Relaxed structures: amorphous Si50La29Ti16Y5 oxide

A learned potential made each cell by melting and quenching, and DFT then relaxed it at 0 K.

A cell of the glass, with its volume free (La10O66Si18Ti6Y2), relaxed in r2SCAN+rVV10:
102
Lattice="11.3433 0 0 0 11.3433 0 0 0 11.3433" pbc="T T T"
La 6.467 3.71 0.018
O 10.656 3.248 0.215
Si 2.474 10.011 0.169
O 7.017 7.124 0.39
La 5.592 10.87 0.37
O 8.13 1.507 0.592
O 7.799 9.635 0.674
O 2.569 2.184 0.813
O 1.313 5.428 0.772
O 1.151 10.559 0.922
La 10.289 9.28 1.069
O 3.705 9.496 1.118
La 0.42 1.385 1.203
O 1.045 7.931 1.371
O 8.089 4.913 1.5
Si 8.003 6.5 1.54
O 9.495 7.081 1.496
Y 2.962 4.318 1.851
La 10.6 4.946 2.006
O 5.285 4.91 2.067
La 4.813 7.665 2.187
O 9.755 0.119 2.386
Ti 8.343 1.611 2.44
O 6.785 2.755 2.48
O 5.914 9.86 2.607
O 2.977 6.418 2.859
O 9.607 2.706 2.952
O 1.218 3.327 3.05
O 7.318 6.917 3.024
Ti 1.523 7.466 3.136
Si 5.941 3.956 3.198
O 4.832 0.752 3.461
O 7.477 0.427 3.707
O 0.669 0.878 3.671
O 10.749 9.297 3.709
Si 6.005 11.002 3.689
O 0.283 6.438 3.796
O 4.627 3.306 3.921
Ti 10.587 11.049 3.941
O 9.314 5.281 4.062
Si 1.311 2.27 4.304
Si 7.862 5.922 4.265
O 6.759 4.737 4.359
O 1.956 8.695 4.44
Si 4.353 1.843 4.598
O 2.775 1.829 4.729
O 4.532 8.287 4.689
O 9.734 0.623 5.297
La 9.732 3.273 5.333
O 6.079 10.546 5.254
Si 3.186 8.803 5.513
O 8.005 6.83 5.576
La 10.367 7.63 5.626
O 8.483 9.58 5.571
O 0.617 2.784 5.672
Ti 8.035 11.267 5.69
Y 6.391 8.304 5.911
O 3.387 10.424 5.945
O 4.983 1.489 6.021
O 7.679 2.266 5.994
O 10.754 5.295 6.726
Ti 4.86 11.052 6.781
O 2.812 8.068 6.889
O 6.079 4.24 7.131
O 3.524 4.723 7.093
O 5.382 6.777 7.101
Si 7.239 3.166 7.256
O 8.629 4.043 7.439
O 5.382 9.423 7.432
O 7.415 11.34 7.406
Si 4.948 5.305 7.536
O 10.448 8.351 7.805
La 1.755 3.754 7.925
Si 9.819 5.007 7.997
O 5.117 0.351 8.592
Si 6.683 0.708 8.649
O 6.897 2.322 8.611
O 9.236 6.274 8.757
La 4.016 8.158 8.797
O 10.721 4.062 9.019
O 4.89 5.543 9.224
Si 9.967 7.678 9.167
O 2.694 2.335 9.462
O 2.245 5.722 9.548
O 9.482 1.848 9.628
O 7.473 0.142 9.965
O 8.743 8.417 9.987
Si 9.781 3.353 10.208
O 8.405 4.137 10.29
Si 3.663 5.482 10.333
O 11.137 7.397 10.301
O 5.968 8.956 10.258
O 2.181 8.839 10.405
Si 8.858 0.736 10.642
O 3.185 -0.001 10.777
Si 3.373 1.704 10.79
Si 7.392 8.548 10.899
O 5.004 1.75 11.089
Ti 1.455 7.001 11.123
O 10.091 11.194 11.073
O 3.982 4.199 11.213
O 3.64 6.803 11.301

A cell of the glass, with its volume free (La10O62Si17Ti5Y2), relaxed in r2SCAN+rVV10:
96
Lattice="10.8491 0 0 0 10.8491 0 0 0 10.8491" pbc="T T T"
O 0.277 2.288 0.185
O 7.885 4.031 0.404
La 6.876 7.735 0.4
O 4.608 0.051 0.64
La 2.664 2.822 0.61
O 3.508 4.987 0.883
O 0.406 5.981 0.862
O 1.851 8.956 1.094
O 6.999 0.947 1.163
La 9.101 2.535 1.682
Si 5.436 0.876 1.819
O 4.792 2.35 1.823
Y 3.053 7.319 1.941
Ti 0.799 10.308 1.897
O 9.943 0.29 2.074
O 5.231 7.967 2.093
O 1.932 1.024 2.21
O 7.486 6.242 2.209
La 5.778 4.556 2.372
Si 0.075 6.03 2.449
O 9.87 7.228 2.667
O 10.353 4.524 2.879
O 5.463 10.807 3.14
O 7.225 2.94 3.22
O 2.491 3.423 3.19
O 1.448 6.312 3.249
Si 8.332 7.101 3.274
O 7.754 8.597 3.442
O 4.008 5.783 3.538
Si 1.904 1.943 3.566
O 3.336 8.742 3.618
Ti 5.084 8.992 3.558
O 0.672 9.665 3.563
O 0.303 2.23 3.887
Si 10.581 3.714 4.344
La 9.301 10.257 4.294
Ti 2.562 4.952 4.488
O 6.298 5.327 4.545
O 2.791 1.272 4.713
O 8.689 6.335 4.685
Si 7.64 2.72 4.761
O 9.115 3.474 4.905
O 8.001 1.156 5.005
O 0.846 4.491 5.161
Ti 5.022 6.223 5.186
O 5.484 8.068 5.17
La 1.657 8.55 5.48
O 2.784 6.557 5.632
O 3.72 4.398 5.828
O 9.945 8.372 5.914
Si 3.299 0.656 6.134
O 6.834 3.121 6.097
Si 9.122 6.992 6.078
O 3.42 9.912 6.079
O 10.541 0.452 6.151
O 4.76 1.114 6.645
O 7.766 7.364 6.948
O 5.401 6.014 7.145
O 9.967 6.062 7.066
O 2.137 1.17 7.179
La 5.701 9.655 7.27
Si 0.715 0.401 7.372
La 8.55 1.81 7.408
La 4.96 3.234 7.519
O 10.093 3.431 7.488
Ti 2.959 5.95 7.461
O 7.939 10.324 7.605
O 1.412 5.097 7.739
O 0.955 9.709 7.842
Si 10.66 4.837 7.908
O 2.866 7.593 7.95
Si 6.687 6.635 7.952
O 10.744 1.123 8.599
La 9.464 8.943 8.643
O 7.517 5.555 8.828
O 6.228 7.878 8.872
O 6.729 3.152 9.023
O 3.753 4.954 9.018
O 4.008 10.147 9.04
O 6.25 0.542 9.51
O 10.343 5.067 9.497
O 0.498 7.527 9.523
O 3.93 1.933 9.696
Y 2.208 8.868 9.669
Si 4.626 0.494 9.906
Si 7.074 4.418 9.932
Si 10.565 1.033 10.207
O 8.864 1.232 10.239
Si 10.467 6.449 10.335
Si 4.149 5.682 10.399
O 9.041 7.191 10.486
Si 7.499 0.34 10.565
O 5.782 5.326 10.64
O 3.815 7.247 10.585
O 7.96 9.675 10.569
O 0.306 10.444 10.605

A cell of the glass, with its volume free (La11O66Si18Ti6Y), relaxed in r2SCAN+rVV10:
102
Lattice="11.2377 0 0 0 11.2377 0 0 0 11.2377" pbc="T T T"
Ti 5.529 11.226 0.03
La 9.244 0.23 0.084
O 5.498 7.738 0.231
O 2.798 2.935 0.258
Y 8.16 4.605 0.559
O 10.636 7.684 0.632
O 4.799 1.432 0.672
O 7.112 10.818 0.78
Si 9.065 7.584 1.109
La 0.789 3.74 1.419
O 4.8 10.155 1.441
Si 5.339 6.788 1.544
La 4.858 3.617 1.594
O 6.396 5.563 1.706
O 3.892 6.102 1.704
O 8.276 8.825 1.7
O 10.783 10.761 1.682
La 2.918 0.481 1.836
Ti 6.487 9.456 2.037
O 9.014 6.35 2.193
O 7.227 3.138 2.262
O 0.757 1.675 2.457
O 9.633 3.982 2.631
O 9.304 1.376 2.661
Si 10.792 0.639 2.816
O 5.789 7.774 2.792
Si 8.549 2.764 3.034
O 2.57 3.878 3.018
O 0.274 5.691 3.06
Si 9.936 5.53 3.289
O 4.202 1.909 3.388
O 6.778 10.257 3.583
La 2.579 6.244 3.663
O 2.125 8.428 3.872
O 2.348 11.071 4.039
O 4.795 4.512 4.295
O 10.924 0.254 4.426
Ti 3.555 3.139 4.441
La 6.701 5.968 4.458
O 8.336 2.868 4.654
O 9.167 5.78 4.669
Si 2.688 9.619 4.725
O 8.785 9.167 4.943
O 4.274 9.499 5.004
Si 7.272 9.756 5.033
O 10.865 3.499 5.141
O 1.795 2.177 5.445
Ti 1.155 0.408 5.451
O 2.042 4.762 5.605
O 4.377 6.887 5.593
O 6.473 8.359 5.553
Si 9.447 3.048 5.803
Si 1.043 3.539 6.009
O 11.062 8.217 6.02
Si 4.879 8.381 6.006
O 7.017 10.874 6.122
O 2.002 10.029 6.167
Si 9.637 8.873 6.3
O 3.965 2.952 6.497
O 9.584 1.716 6.697
O 9.03 4.237 6.843
O 6.496 5.165 6.832
La 10.926 6.259 7.064
O 9.604 10.291 7.118
La 4.023 5.235 7.231
O 0.575 0.481 7.275
O 8.876 7.812 7.306
O 0.547 3.784 7.512
O 4.596 8.773 7.544
Si 10.213 0.467 7.556
O 4.484 0.553 7.737
Si 7.688 4.62 7.757
Si 4.042 2.082 7.86
O 1.922 6.462 8.028
La 6.782 10.424 8.252
O 7.497 3.13 8.465
La 2.76 10.407 8.506
O 2.637 2.14 8.736
O 4.99 3.027 8.798
O 8.342 5.508 8.914
O 6.581 7.87 8.948
O 9.824 0.79 9.069
La 10.119 3.226 9.273
O 10.517 7.066 9.299
Ti 8.477 7.657 9.253
O 4.038 6.307 9.476
Si 2.475 6.88 9.487
Si 6.383 2.692 9.601
Ti 4.98 8.063 9.736
O 2.845 8.442 9.734
O 8.607 9.358 9.699
O 6.579 1.086 9.831
O 5 9.981 9.877
Si 2.158 1.986 10.318
O 0.602 2.382 10.494
O 2.42 0.401 10.631
O 1.464 6.365 10.675
Si 11.063 6.559 10.741
O 6.375 3.694 10.844
O 10.494 5.073 11.123
O 8.308 6.913 11.066
O 9.05 2.633 11.162

A cell of the glass, with its volume free (La10O66Si18Ti6Y2), relaxed in r2SCAN+rVV10:
102
Lattice="11.2164 0 0 0 11.2164 0 0 0 11.2164" pbc="T T T"
Ti 10.449 7.773 0.175
Ti 10.404 1.952 0.257
O 5.15 3.534 0.439
O 6.176 0.622 0.533
Si 7.467 1.622 0.459
O 8.787 8.788 0.639
O 8.872 0.749 0.671
Si 1.793 5.155 0.677
Si 3.704 2.814 0.769
O 9.726 3.579 0.981
O 0.552 1.394 1.125
O 2.642 6.56 1.077
O 9.47 6.226 1.25
Y 2.479 0.17 1.283
O 7.065 5.26 1.446
Ti 7.425 7.172 1.352
O 2.802 4.017 1.453
Si 6.194 3.944 1.668
O 2.782 9.055 1.711
O 7.197 2.601 1.759
O 0.61 4.921 1.815
Si 10.195 4.879 1.838
O 5.789 7.852 1.788
O 0.329 7.953 1.941
O 3.865 1.714 1.987
Si 1.92 7.702 2.036
Ti 8.709 10.24 1.975
O 7.433 11.064 2.731
O 10.274 10.801 2.808
O 5.399 3.832 3.043
O 8.289 8.495 3.029
O 9.872 4.641 3.416
O 1.471 0.34 3.474
La 5.687 1.404 3.498
O 2.27 7.208 3.537
La 4.408 8.552 3.538
O 3.895 10.892 3.711
Si 11.083 0.571 3.835
O 10.708 2.148 3.897
La 3.286 4.684 3.929
O 4.852 6.307 4.308
La 11.2 8.541 4.405
Si 10.668 3.687 4.459
Si 7.762 8.595 4.585
Si 2.54 10.966 4.614
O 6.563 9.692 4.801
O 4.069 2.717 4.906
O 0.903 4.312 4.858
O 7.18 7.149 5.06
O 2.165 9.472 5.077
O 10.929 11.03 5.241
O 9.087 8.957 5.436
Si 5.696 6.742 5.599
O 9.848 3.803 5.843
O 2.648 0.744 5.885
O 5.312 0.677 5.893
Si 3.985 1.675 6.104
O 0.509 7.208 6.138
O 4.938 8.166 6.056
O 2.729 5.78 6.309
O 7.898 1.965 6.404
Ti 1.04 5.514 6.43
Ti 5.576 10.076 6.551
La 9.039 11.027 6.603
O 5.726 5.643 6.775
Si 9.042 2.966 6.96
La 2.735 8.267 7.296
O 7.036 10.099 7.533
O 10.118 1.885 7.629
O 4.043 2.271 7.571
O 4.105 10.148 7.593
O 8.427 3.922 8.055
O 1.469 2.029 8.248
O 0.66 5.337 8.251
Si 6.104 6.13 8.321
O 7.629 6.669 8.28
La 6.235 2.705 8.375
O 9.976 9.93 8.451
O 1.498 10.168 8.647
O 5.069 7.306 8.745
Si 0.03 1.996 8.829
Y 3.049 0.689 8.876
O 5.356 0.758 9.308
O 6.106 4.826 9.277
O 2.344 7.208 9.299
La 7.983 8.67 9.296
Si 0.062 10.23 9.378
Si 1.437 5.9 9.548
O 11.023 0.634 9.82
O 10.722 3.06 9.937
O 9.738 7.18 9.907
La 8.542 5.026 10.065
O 7.657 2.486 10.345
O 2.276 4.729 10.359
O 6.149 9.587 10.427
Si 5.403 10.995 10.571
O 0.059 9.351 10.752
O 3.015 1.886 10.864
O 0.542 6.189 10.929
O 7.025 7.053 10.874
La 4.48 7.906 10.852
O 3.858 10.532 10.904

A cell of the glass, with its volume free (La10O64Si18Ti5Y2), relaxed in r2SCAN+rVV10:
99
Lattice="11.0775 0 0 0 11.0775 0 0 0 11.0775" pbc="T T T"
O 8.43 4.747 0.225
O 9.85 0.844 0.349
O 10.757 3.594 0.404
O 1.663 1.628 0.491
O 5.955 7.391 0.52
Si 9.423 8.993 0.585
O 8.609 7.588 0.68
O 6.058 0.836 1.091
O 10.874 8.974 1.312
O 8.267 9.854 1.383
O 3.478 10.972 1.399
La 3.575 4.064 1.612
Ti 9.464 4.095 1.553
O 1.762 6.224 1.57
Ti 7.124 8.275 1.626
La 3.611 7.868 1.654
Si 2.213 0.897 1.839
O 7.901 2.927 1.937
Si 5.029 11.055 2.038
O 5.543 9.49 2.075
O 10.261 5.563 2.292
O 0.945 0.051 2.414
La 8.939 0.834 2.584
Si 0.464 9.588 2.648
Si 0.734 5.765 2.733
O 2.793 2.036 2.771
O 4.794 5.929 2.788
O 10.348 2.77 2.926
O 5.291 3.158 2.942
O 1.785 8.746 2.991
Si 6.86 3.262 3.146
O 1.365 4.289 3.162
O 6.937 7.415 3.223
O 4.981 0.43 3.571
O 7.253 4.81 3.555
Si 6.131 6.041 3.697
O 10.416 9.516 3.784
Si 0.377 3.25 4.016
O 7.936 10.191 4.128
O 7.443 2.128 4.21
O 0.726 6.585 4.157
O 3.678 7.96 4.628
Ti 1.915 8.053 4.838
O 1.218 2.25 4.943
La 5.746 9.748 4.942
Si 9.366 10.148 4.922
La 3.764 2.161 5.022
O 9.848 0.606 5.064
O 10.631 4.186 5.128
O 5.959 6.101 5.302
Si 7.055 2.025 5.82
O 3.213 4.531 5.753
O 1.505 9.543 5.773
O 5.925 3.156 5.982
Ti 0.435 5.633 6.042
O 3.738 10.997 6.051
O 9.31 9.265 6.232
O 6.579 0.541 6.299
O 1.844 6.908 6.335
Y 4.132 6.581 6.407
La 7.902 4.963 6.545
O 8.316 2.417 6.755
O 10.072 6.247 6.786
O 5.396 8.42 6.839
Si 2.409 10.446 6.777
La 10.76 1.92 6.855
Si 2.741 4.201 7.279
O 1.508 0.554 7.381
O 1.094 4.428 7.404
O 3.192 2.7 7.608
O 7.483 6.976 7.735
Si 6.354 8.093 8.093
La 9.525 8.239 8.13
O 3.395 5.387 8.201
O 2.834 9.603 8.17
Y 7.355 0.47 8.358
O 9.526 0.401 8.455
O 7.179 9.388 8.604
O 8.293 4.331 8.672
O 0.763 8.022 8.919
O 5.292 7.344 9.109
La 3.026 1.218 9.292
O 0.404 1.987 9.419
Si 1.854 9.119 9.43
O 5.478 0.738 9.553
La 1.865 6.079 9.884
Ti 10.546 0.244 9.963
O 1.241 10.512 10.001
Si 7.556 4.176 10.065
O 6.174 5.041 10.129
O 9.716 9.501 10.173
O 7.099 2.578 10.296
O 2.034 3.835 10.434
Si 5.379 6.396 10.423
O 2.715 8.34 10.561
Si 0.841 2.806 10.744
Si 5.77 1.743 10.809
O 4.432 2.584 11.038
O 3.947 5.98 11.055

A cell of the glass, with its volume free (La10O64Si17Ti6Y2), relaxed in r2SCAN+rVV10:
99
Lattice="11.2427 0 0 0 11.2427 0 0 0 11.2427" pbc="T T T"
O 0.991 10.151 0.112
La 4.019 7.008 0.175
O 9.216 9.532 0.277
Si 4.455 1.366 0.369
O 10.029 6.863 0.451
Si 8.853 1.595 0.571
O 0.986 2.522 0.635
O 1.648 7.522 0.615
O 9.312 3.137 0.691
La 6.637 9.667 0.717
Ti 10.81 10.571 0.935
O 5.296 0.279 1.212
La 8.247 5.352 1.239
Si 9.506 8.2 1.198
O 4.111 2.54 1.421
O 2.318 4.336 1.842
O 5.194 8.366 1.778
O 8.426 0.873 1.966
Si 1.262 3.089 2.076
O 8.152 7.901 2.057
O 10.63 8.877 2.186
O 0.322 0.01 2.549
O 3.392 6.611 2.64
La 1.673 8.646 2.666
O 11.153 3.702 2.75
O 7.562 3.151 2.92
O 6.521 5.539 2.947
Si 2.369 5.456 3.008
O 0.854 6.105 3.021
O 1.911 2.06 3.183
O 2.958 10.951 3.229
Y 4.432 1.571 3.296
O 9.479 5.77 3.316
Si 8.035 1.642 3.37
Si 1.547 0.476 3.488
Si 10.884 5.082 3.554
O 6.645 0.847 3.888
Si 6.658 4.208 3.859
La 5.294 7.516 3.88
O 5.242 3.443 4.128
O 9.151 1.529 4.457
O 2.514 4.756 4.46
La 9.184 7.823 4.644
O 0.354 8.102 4.691
O 5.383 9.921 4.657
O 8.131 10.022 4.715
Si 6.72 10.759 4.926
O 1.2 0.085 5.008
O 2.991 8.286 4.952
O 11.161 4.835 5.129
O 7.27 4.368 5.337
O 7.154 7.41 5.599
O 3.796 1.74 5.68
Si 1.435 4.685 5.716
La 10.184 11.18 5.684
Ti 1.584 7.721 5.922
La 3.337 10.503 6.043
O 4.911 6.017 6.054
O 6.519 0.214 6.413
O 1.616 3.25 6.373
La 5.524 3.594 6.546
O 1.674 6.004 6.612
O 10.689 1.716 6.938
Si 2.744 2.202 6.887
O 10.068 8.762 6.879
Ti 6.135 6.84 6.97
O 1.432 9.011 7.231
O 2.194 0.825 7.47
O 5.446 8.378 7.71
O 8.747 0.195 7.882
Si 7.175 0.357 7.898
O 3.599 3.069 7.982
Si 11.16 9.003 8.044
O 6.777 1.925 8.338
O 6.494 5.491 8.26
O 3.785 10.242 8.432
Ti 10.355 1.241 8.525
O 11.137 10.553 8.595
Si 5.141 9.498 8.847
O 6.413 10.571 8.917
O 0.109 7.891 9.221
O 9.523 2.67 9.329
O 0.712 1.95 9.456
Y 1.947 11.132 9.465
Si 6.744 2.358 9.926
Si 6.26 5.27 9.867
O 2.262 5.985 9.958
La 2.771 3.602 10.163
O 7.133 3.901 10.215
O 4.703 5.007 10.208
O 5.059 8.865 10.325
O 5.223 2.142 10.372
O 0.117 4.752 10.492
Ti 0.701 6.666 10.528
Ti 10.825 3.057 10.578
O 3.126 0.963 10.823
O 7.598 1.32 10.821
O 6.772 6.396 10.895
O 10.15 0.828 11.226
